Relaxed crystal structures

ZrMoAl6 (P4/mmm), relaxed in r2SCAN:
{"group": "P4/mmm", "cell": {"a": 3.858, "c": 8.609}, "sites": [["Zr", "1a", 0, 0, 0], ["Mo", "1d", 0.5, 0.5, 0.5], ["Al", "1b", 0, 0, 0.5], ["Al", "1c", 0.5, 0.5, 0], ["Al", "4i", 0, 0.5, 0.2564]]}

ZrTaC2 (R-3m), relaxed in LDA:
{"group": "R-3m", "cell": {"a": 3.189, "c": 15.716}, "sites": [["Zr", "3a", 0, 0, 0], ["Ta", "3b", 0, 0, 0.5], ["C", "6c", 0, 0, 0.2454]]}
